Relaxed surfaces of La2Hf2O7 (Fd-3m)

Miller indices refer to the conventional cell with roughly a = 10.7 Å. A slab's termination, or an adsorbate's site, needn't be the most stable one. Unless it was free, the lattice is the bulk crystal's, which may come from another functional.

A (110) slab (12 Hf, 12 La and 42 O atoms), relaxed in r2SCAN:
66
Lattice="7.6111 0 0 0 10.7638 0 0 0 27.7362" pbc="T T F"
O 0.209 9.357 7.986
O 3.596 9.357 7.986
La 5.708 7.908 8.195
Hf 1.903 8.247 8.329
O 0.425 6.729 8.542
O 3.381 6.729 8.542
O 5.708 6.001 9.806
La 3.822 0 9.967
La 7.595 0 9.967
O 5.708 9.197 10.024
O 1.903 1.221 10.066
O 5.708 1.546 10.056
O 1.903 4.636 10.103
O 1.903 8.926 10.14
Hf 0.092 5.562 10.159
Hf 3.714 5.562 10.159
O 4.176 4.052 11.52
O 7.24 4.052 11.52
O 0.303 6.805 11.645
O 3.503 6.805 11.645
Hf 5.708 2.635 11.799
La 1.903 2.707 11.78
Hf 1.903 8.18 12.074
La 5.708 8.217 12.079
O 4.127 1.411 12.311
O 7.29 1.411 12.311
O 0.334 9.457 12.337
O 3.472 9.457 12.337
Hf 0.01 0.132 13.868
Hf 3.796 0.132 13.868
O 1.903 0.836 13.868
O 5.708 3.535 13.868
O 1.903 3.987 13.868
La 3.873 5.208 13.868
La 7.544 5.208 13.868
O 5.708 6.69 13.868
O 1.903 7.211 13.868
O 5.708 9.946 13.868
O 4.127 1.411 15.425
O 7.29 1.411 15.425
O 0.334 9.457 15.399
O 3.472 9.457 15.399
Hf 1.903 8.18 15.662
La 5.708 8.217 15.657
Hf 5.708 2.635 15.937
La 1.903 2.707 15.957
O 0.303 6.805 16.092
O 3.503 6.805 16.092
O 4.176 4.052 16.216
O 7.24 4.052 16.216
O 1.903 4.636 17.633
Hf 0.092 5.562 17.577
Hf 3.714 5.562 17.577
O 1.903 8.926 17.596
O 1.903 1.221 17.67
O 5.708 1.546 17.68
O 5.708 9.197 17.712
La 3.822 0 17.769
La 7.595 0 17.769
O 5.708 6.001 17.93
O 0.425 6.729 19.194
O 3.381 6.729 19.194
Hf 1.903 8.247 19.407
La 5.708 7.908 19.541
O 0.209 9.357 19.75
O 3.596 9.357 19.75

A (110) slab (20 Hf, 20 La and 70 O atoms), relaxed in r2SCAN with the first 34 atoms held:
110
Lattice="7.6111 0 0 0 10.7638 0 0 0 35.3474" pbc="T T F"
O 4.145 1.345 15.431
O 7.271 1.345 15.431
O 0.34 9.418 15.431
O 3.466 9.418 15.431
La 1.903 2.691 15.771
Hf 5.708 2.691 15.771
Hf 1.903 8.073 15.771
La 5.708 8.073 15.771
O 4.145 4.036 16.111
O 7.271 4.036 16.111
O 0.34 6.727 16.111
O 3.466 6.727 16.111
La 0 0 17.674
La 3.806 0 17.674
O 1.903 1.345 17.674
O 5.708 1.826 17.674
O 1.903 4.517 17.674
Hf 0 5.382 17.674
Hf 3.806 5.382 17.674
O 5.708 6.247 17.674
O 1.903 8.938 17.674
O 5.708 9.418 17.674
O 4.145 4.036 19.237
O 7.271 4.036 19.237
O 0.34 6.727 19.237
O 3.466 6.727 19.237
La 1.903 2.691 19.576
Hf 5.708 2.691 19.576
Hf 1.903 8.073 19.576
La 5.708 8.073 19.576
O 4.145 1.345 19.916
O 7.271 1.345 19.916
O 0.34 9.418 19.916
O 3.466 9.418 19.916
O 0.212 9.333 7.988
O 3.593 9.333 7.988
La 5.708 7.875 8.192
Hf 1.903 8.216 8.328
O 0.421 6.703 8.534
O 3.384 6.703 8.534
O 5.708 5.964 9.781
O 5.708 9.162 10.023
La 3.821 10.726 9.96
La 7.596 10.726 9.96
O 1.903 1.189 10.053
O 5.708 1.498 10.051
O 1.903 4.619 10.084
O 1.903 8.885 10.143
Hf 0.086 5.533 10.151
Hf 3.72 5.533 10.151
O 4.174 4.005 11.476
O 7.242 4.005 11.476
La 1.903 2.699 11.736
O 0.298 6.77 11.651
O 3.507 6.77 11.651
Hf 5.708 2.592 11.785
Hf 1.903 8.136 12.08
La 5.708 8.22 12.101
O 4.132 1.371 12.333
O 7.285 1.371 12.333
O 0.342 9.421 12.337
O 3.464 9.421 12.337
O 5.708 3.533 13.833
O 1.903 3.994 13.813
Hf 0.012 0.051 13.875
Hf 3.794 0.051 13.875
O 1.903 0.827 13.919
La 3.837 5.287 13.875
La 7.579 5.287 13.875
O 5.708 6.694 13.873
O 1.903 7.18 13.873
O 5.708 9.908 13.869
O 1.903 0.827 21.428
Hf 0.012 0.051 21.473
Hf 3.794 0.051 21.473
O 5.708 3.533 21.514
O 1.903 3.994 21.535
La 3.837 5.287 21.472
La 7.579 5.287 21.472
O 5.708 6.694 21.474
O 1.903 7.18 21.474
O 5.708 9.908 21.479
O 4.132 1.371 23.014
O 7.285 1.371 23.014
O 0.342 9.421 23.011
O 3.464 9.421 23.011
La 5.708 8.22 23.247
Hf 1.903 8.136 23.267
Hf 5.708 2.592 23.562
La 1.903 2.699 23.611
O 0.298 6.77 23.696
O 3.507 6.77 23.696
O 4.174 4.005 23.871
O 7.242 4.005 23.871
Hf 0.086 5.533 25.196
Hf 3.72 5.533 25.196
O 1.903 8.885 25.205
O 1.903 1.189 25.294
O 5.708 1.498 25.297
O 1.903 4.619 25.263
O 5.708 9.162 25.324
La 3.821 10.726 25.387
La 7.596 10.726 25.387
O 5.708 5.964 25.566
O 0.421 6.703 26.813
O 3.384 6.703 26.813
Hf 1.903 8.216 27.019
La 5.708 7.875 27.155
O 0.212 9.333 27.36
O 3.593 9.333 27.36
